Relaxed structures: FrCoF3

In FrCoF3, one Co atom in 6 was replaced by Fe or Cu. All runs used one cell of 30 atoms, in which the atoms and the lattice relaxed.

Fe substituting for Co in FrCoF3 (P63/mmc), 1 in 6, spin-polarized, relaxed in r2SCAN:
{"group": "R-3", "cell": {"a": 11.136, "c": 15.522}, "sites": [["Co", "3b", 0, 0, 0.5], ["Co", "6c", 0, 0, 0.1634], ["Co", "6c", 0, 0, 0.3317], ["F", "18f", 0.0004, 0.1435, 0.0777], ["F", "18f", 0.0004, 0.142, 0.753], ["F", "18f", 0.0008, 0.8589, 0.5834], ["Fe", "3a", 0, 0, 0], ["Fr", "18f", 0.0002, 0.3381, 0.9156]]}

Fe substituting for Co in FrCoF3 (P63/mmc), 1 in 6, spin-polarized, relaxed in PBEsol:
{"group": "R-3", "cell": {"a": 11.044, "c": 15.342}, "sites": [["Co", "3b", 0, 0, 0.5], ["Co", "6c", 0, 0, 0.1658], ["Co", "6c", 0, 0, 0.3324], ["F", "18f", 0.0001, 0.1446, 0.0801], ["F", "18f", 0.0005, 0.1435, 0.7516], ["F", "18f", 0.0006, 0.8576, 0.5839], ["Fe", "3a", 0, 0, 0], ["Fr", "18f", 0.0003, 0.6638, 0.084]]}

Fe substituting for Co in FrCoF3 (P63/mmc), 1 in 6, spin-polarized, relaxed in r2SCAN+rVV10:
{"group": "R-3", "cell": {"a": 10.967, "c": 15.529}, "sites": [["Co", "3b", 0, 0, 0.5], ["Co", "6c", 0, 0, 0.1629], ["Co", "6c", 0, 0, 0.3336], ["F", "18f", 0.0002, 0.1427, 0.7514], ["F", "18f", 0.0004, 0.1466, 0.0792], ["F", "18f", 0.0006, 0.8571, 0.5822], ["Fe", "3a", 0, 0, 0], ["Fr", "18f", 0.0009, 0.3365, 0.916]]}

Cu substituting for Co in FrCoF3 (P63/mmc), 1 in 6, spin-polarized, relaxed in r2SCAN (doubtful: the cell's symmetry or starting geometry may have kept it from a lower structure):
{"group": "R-3", "cell": {"a": 11.069, "c": 15.801}, "sites": [["Co", "3b", 0, 0, 0.5], ["Co", "6c", 0, 0, 0.1692], ["Co", "6c", 0, 0, 0.3344], ["Cu", "3a", 0, 0, 0], ["F", "18f", 0.0001, 0.8606, 0.9103], ["F", "18f", 0.0002, 0.8586, 0.251], ["F", "18f", 0.0003, 0.1411, 0.4184], ["Fr", "18f", 0, 0.3314, 0.9177]]}

Cu substituting for Co in FrCoF3 (P63/mmc), 1 in 6, spin-polarized, relaxed in PBEsol (doubtful: the cell's symmetry or starting geometry may have kept it from a lower structure):
{"group": "R-3", "cell": {"a": 11.006, "c": 15.484}, "sites": [["Co", "3b", 0, 0, 0.5], ["Co", "6c", 0, 0, 0.1721], ["Co", "6c", 0, 0, 0.3307], ["Cu", "3a", 0, 0, 0], ["F", "18f", 0.0001, 0.8587, 0.908], ["F", "18f", 0.0006, 0.8538, 0.2524], ["F", "18f", 0.0006, 0.1402, 0.4161], ["Fr", "18f", 0.0003, 0.6698, 0.0826]]}

Cu substituting for Co in FrCoF3 (P63/mmc), 1 in 6, spin-polarized, relaxed in r2SCAN+rVV10 (doubtful: the cell's symmetry or starting geometry may have kept it from a lower structure):
{"group": "R-3", "cell": {"a": 10.918, "c": 15.657}, "sites": [["Co", "3b", 0, 0, 0.5], ["Co", "6c", 0, 0, 0.1692], ["Co", "6c", 0, 0, 0.3342], ["Cu", "3a", 0, 0, 0], ["F", "18f", 0.0001, 0.8585, 0.9107], ["F", "18f", 0.0002, 0.8565, 0.2509], ["F", "18f", 0.0003, 0.1433, 0.4183], ["Fr", "18f", 0, 0.6685, 0.0822]]}
